Relaxed surfaces of PbCoMnF6 (P312)

Miller indices refer to the conventional cell with roughly a = 5.5 Å, c = 5.3 Å. A slab's termination, or an adsorbate's site, needn't be the most stable one. Unless it was free, the lattice is the bulk crystal's, which may come from another functional.

A (10-11) slab (6 Co, 36 F, 6 Mn and 6 Pb atoms), relaxed in r2SCAN with the first 18 atoms held:
54
Lattice="5.4734 0 0 0 14.0721 0 0 0 23.8968" pbc="T T F"
F 3.684 6.971 10.713
F 0.947 14.007 10.713
F 1.974 2.772 10.893
F 4.71 9.808 10.893
Mn 2.737 0.857 11.348
Mn 0 7.893 11.348
F 1.027 6.081 11.69
F 3.763 13.117 11.69
Pb 0 3.843 11.931
Pb 2.737 10.879 11.931
F 4.527 1.574 12.207
F 1.79 8.61 12.207
Co 2.737 6.828 12.515
Co 0 13.864 12.515
F 3.5 4.976 12.902
F 0.763 12.012 12.902
F 1.71 0.683 13.184
F 4.447 7.719 13.184
F 3.815 3.106 7.299
F 1.078 10.142 7.299
F 4.797 5.994 7.745
F 2.06 13.03 7.745
Mn 5.423 4.095 7.977
Mn 2.686 11.131 7.977
F 0.997 2.248 8.254
F 3.734 9.284 8.254
Pb 2.842 7.006 8.483
Pb 0.105 14.042 8.483
F 1.825 4.75 8.607
F 4.562 11.786 8.607
Co 2.763 2.946 8.981
Co 0.027 9.982 8.981
F 3.556 1.127 9.46
F 0.82 8.164 9.46
F 4.39 3.914 9.774
F 1.653 10.951 9.774
F 1.088 3.642 14.077
F 3.825 10.678 14.077
F 1.923 6.614 14.347
F 4.66 13.65 14.347
Mn 2.707 4.717 14.888
Mn 5.443 11.753 14.888
F 3.727 2.85 15.253
F 0.99 9.886 15.253
Pb 2.625 0.645 15.373
Pb 5.361 7.681 15.373
F 4.589 5.334 15.567
F 1.852 12.37 15.567
Co 0.047 3.503 15.823
Co 2.784 10.539 15.823
F 0.692 1.707 16.148
F 3.429 8.743 16.148
F 1.55 4.49 16.56
F 4.287 11.526 16.56

A (2-1-12) slab (12 Co, 72 F, 12 Mn and 12 Pb atoms), relaxed in r2SCAN:
108
Lattice="9.4803 0 0 0 15.0991 0 0 0 26.5034" pbc="T T F"
F 0.049 0.28 7.486
F 0.049 7.829 7.486
F 1.679 5.718 8.601
F 7.742 5.698 8.634
F 7.742 13.247 8.634
F 1.679 13.268 8.601
Mn 7.966 0.155 8.747
Pb 9.446 4.11 8.667
Mn 7.966 7.705 8.747
Pb 9.446 11.66 8.667
Co 1.518 0.089 8.773
Co 1.518 7.638 8.773
F 1.593 2.117 8.993
F 7.777 2.258 9.013
F 1.593 9.667 8.993
F 7.777 9.807 9.013
F 4.782 3.029 9.281
F 4.782 10.578 9.281
F 3.189 0.181 9.827
F 3.189 7.73 9.827
F 6.25 0.268 9.887
F 6.25 7.818 9.887
F 0.005 7.537 10.152
F 0.005 15.087 10.152
Mn 3.174 2.26 10.326
Pb 4.79 5.768 10.286
Mn 3.174 9.809 10.326
Pb 4.79 13.317 10.286
Co 6.281 2.26 10.364
Co 6.281 9.809 10.364
F 6.495 4.246 10.939
F 6.495 11.796 10.939
F 0.055 4.239 11.001
F 3.04 4.304 11.008
F 0.055 11.789 11.001
F 3.04 11.853 11.008
F 4.749 1.853 11.642
F 4.749 9.403 11.642
F 7.646 2.082 11.944
F 7.646 9.631 11.944
F 1.753 2.182 11.966
F 1.753 9.732 11.966
Co 1.595 4.145 12.408
Mn 7.944 4.114 12.425
Co 1.595 11.694 12.408
Mn 7.944 11.663 12.425
Pb 9.474 0.472 12.487
Pb 9.474 8.021 12.487
F 1.641 6.158 12.666
F 7.796 6.201 12.684
F 4.811 6.292 12.675
F 1.641 13.708 12.666
F 4.811 13.841 12.675
F 7.796 13.751 12.684
F 0.071 4.016 13.828
F 3.055 4.106 13.819
F 6.381 4.15 13.838
F 0.071 11.566 13.828
F 3.055 11.656 13.819
F 6.381 11.699 13.838
Pb 4.734 2.286 14.017
Pb 4.734 9.836 14.017
Mn 3.204 6.194 14.078
Co 6.335 6.163 14.096
Mn 3.204 13.743 14.078
Co 6.335 13.713 14.096
F 6.493 0.576 14.537
F 6.493 8.126 14.537
F 2.906 0.676 14.559
F 2.906 8.226 14.559
F 0.009 0.905 14.861
F 0.009 8.454 14.861
F 7.78 6.004 15.495
F 4.795 6.068 15.503
F 4.795 13.618 15.503
F 7.78 13.553 15.495
F 1.755 6.062 15.565
F 1.755 13.611 15.565
Co 1.54 0.498 16.139
Co 1.54 8.048 16.139
Mn 7.915 0.499 16.178
Pb 0.05 4.54 16.218
Mn 7.915 8.048 16.178
Pb 0.05 12.089 16.218
F 4.745 2.771 16.351
F 4.745 10.32 16.351
F 1.51 2.49 16.616
F 1.51 10.039 16.616
F 7.929 2.578 16.677
F 7.929 10.127 16.677
F 0.042 7.279 17.222
F 0.042 14.829 17.222
F 3.037 0.501 17.491
F 6.333 0.641 17.51
F 3.037 8.05 17.491
F 6.333 8.19 17.51
Co 6.258 2.669 17.73
Co 6.258 10.219 17.73
Mn 3.226 2.603 17.757
Pb 4.706 6.198 17.836
Mn 3.226 10.152 17.757
Pb 4.706 13.747 17.836
F 3.002 4.61 17.87
F 6.42 4.59 17.902
F 6.42 12.139 17.902
F 3.002 12.16 17.87
F 4.79 2.478 19.017
F 4.79 10.028 19.017

A (11-22) slab (12 Co, 72 F, 12 Mn and 12 Pb atoms), relaxed in r2SCAN:
108
Lattice="9.4803 0 0 0 15.0991 0 0 0 24.4008" pbc="T T F"
F 2.845 6.185 7.381
F 0.141 6.257 7.432
F 2.845 13.734 7.381
F 0.141 13.806 7.432
F 7.079 5.55 7.509
F 7.079 13.1 7.509
F 0.054 1.317 7.605
F 6.585 1.293 7.571
Pb 9.155 3.887 7.567
F 6.585 8.843 7.571
F 0.054 8.866 7.605
Pb 9.155 11.436 7.567
Mn 7.942 7.452 7.713
Mn 7.942 15.001 7.713
Co 1.641 0.11 7.805
Co 1.641 7.659 7.805
F 2.955 1.493 7.866
F 2.955 9.042 7.866
F 4.791 4.049 9.004
F 4.791 11.599 9.004
F 1.371 3.989 9.116
F 1.371 11.538 9.116
Pb 4.847 1.586 9.241
Mn 3.114 5.367 9.206
Pb 4.847 9.135 9.241
Mn 3.114 12.917 9.206
F 7.761 3.747 9.317
F 7.761 11.296 9.317
Co 6.322 5.327 9.356
Co 6.322 12.877 9.356
F 4.807 6.637 9.582
F 4.807 14.186 9.582
F 1.644 6.916 9.696
F 7.7 6.893 9.688
F 7.7 14.442 9.688
F 1.644 14.466 9.696
F 0.01 1.997 10.936
F 3.009 1.972 10.948
F 0.01 9.547 10.936
F 3.009 9.522 10.948
Co 1.518 3.35 11.11
Co 1.518 10.899 11.11
F 2.958 4.768 11.194
F 2.958 12.318 11.194
F 6.389 1.909 11.314
F 6.523 4.934 11.334
F 6.389 9.458 11.314
F 6.523 12.483 11.334
Mn 7.893 3.314 11.426
Pb 9.43 7.109 11.431
Mn 7.893 10.864 11.426
Pb 9.43 14.658 11.431
F 0.013 4.655 11.523
F 0.013 12.205 11.523
F 4.753 0.136 12.878
F 4.753 7.685 12.878
Mn 3.153 1.477 12.975
Pb 4.689 5.232 12.969
Mn 3.153 9.027 12.975
Pb 4.689 12.782 12.969
F 1.649 2.882 13.087
F 1.783 7.407 13.067
F 1.649 10.432 13.087
F 1.783 14.956 13.067
F 7.698 0.023 13.207
F 7.698 7.573 13.207
Co 6.259 1.442 13.291
Co 6.259 8.991 13.291
F 4.75 2.794 13.465
F 7.749 2.819 13.453
F 4.75 10.344 13.465
F 7.749 10.369 13.453
F 2.96 5.448 14.713
F 6.384 5.425 14.705
F 2.96 12.998 14.713
F 6.384 12.974 14.705
F 0.067 5.704 14.819
F 0.067 13.254 14.819
Co 1.581 7.014 15.045
Co 1.581 14.563 15.045
F 3.021 1.045 15.084
F 3.021 8.594 15.084
Pb 0.107 3.206 15.16
Mn 7.854 6.974 15.195
Pb 0.107 10.755 15.16
Mn 7.854 14.523 15.195
F 6.111 0.803 15.285
F 6.111 8.352 15.285
F 0.051 0.742 15.397
F 0.051 8.292 15.397
F 7.695 3.299 16.535
F 7.695 10.848 16.535
Co 6.381 4.682 16.596
Co 6.381 12.231 16.596
Mn 3.202 4.889 16.687
Mn 3.202 12.439 16.687
Pb 4.415 0.904 16.834
F 1.845 3.498 16.83
F 4.795 3.475 16.796
Pb 4.415 8.454 16.834
F 1.845 11.048 16.83
F 4.795 11.024 16.796
F 2.339 6.791 16.892
F 2.339 14.34 16.892
F 4.881 6.084 16.969
F 7.585 6.156 17.02
F 4.881 13.634 16.969
F 7.585 13.706 17.02

A (11-20) slab (8 Co, 48 F, 8 Mn and 8 Pb atoms), relaxed in r2SCAN:
72
Lattice="9.4803 0 0 0 10.3994 0 0 0 24.6834" pbc="T T F"
F 4.835 3.417 7.358
F 4.835 8.616 7.358
F 1.621 3.681 7.451
F 1.621 8.881 7.451
F 7.872 3.391 7.556
F 7.872 8.59 7.556
Mn 3.163 2.681 8.236
Pb 9.398 4.981 8.239
Mn 3.163 7.881 8.236
Pb 9.398 10.181 8.239
Co 6.291 2.578 8.325
Co 6.291 7.778 8.325
F 4.729 1.416 8.938
F 4.729 6.616 8.938
F 1.789 1.416 9.218
F 1.789 6.616 9.218
F 7.494 1.281 9.34
F 7.494 6.481 9.34
F 0.041 3.624 10.085
F 6.413 3.64 10.055
F 3.095 3.655 10.078
F 0.041 8.824 10.085
F 6.413 8.839 10.055
F 3.095 8.855 10.078
Co 1.621 2.508 10.913
Co 1.621 7.708 10.913
Pb 4.792 0.04 10.97
Mn 7.898 2.502 11
Pb 4.792 5.24 10.97
Mn 7.898 7.701 11
F 0.077 1.421 11.663
F 0.077 6.62 11.663
F 3.055 1.489 11.957
F 3.055 6.688 11.957
F 6.398 1.508 12.122
F 6.398 6.708 12.122
F 1.658 3.692 12.561
F 1.658 8.892 12.561
F 7.795 3.711 12.726
F 7.795 8.911 12.726
F 4.817 3.779 13.02
F 4.817 8.979 13.02
Mn 3.158 2.698 13.684
Pb 0.051 5.16 13.714
Mn 3.158 7.898 13.684
Pb 0.051 10.359 13.714
Co 6.362 2.691 13.77
Co 6.362 7.891 13.77
F 7.835 1.545 14.605
F 1.673 1.56 14.629
F 4.781 1.575 14.598
F 7.835 6.744 14.605
F 1.673 6.76 14.629
F 4.781 6.775 14.598
F 2.754 3.919 15.344
F 2.754 9.118 15.344
F 6.53 3.783 15.465
F 6.53 8.983 15.465
F 9.469 3.784 15.745
F 9.469 8.983 15.745
Pb 4.658 0.218 16.444
Mn 7.903 2.519 16.448
Co 1.551 2.622 16.359
Pb 4.658 5.418 16.444
Mn 7.903 7.719 16.448
Co 1.551 7.822 16.359
F 3.132 1.809 17.128
F 3.132 7.009 17.128
F 6.361 1.519 17.232
F 6.361 6.718 17.232
F 0.095 1.783 17.325
F 0.095 6.983 17.325
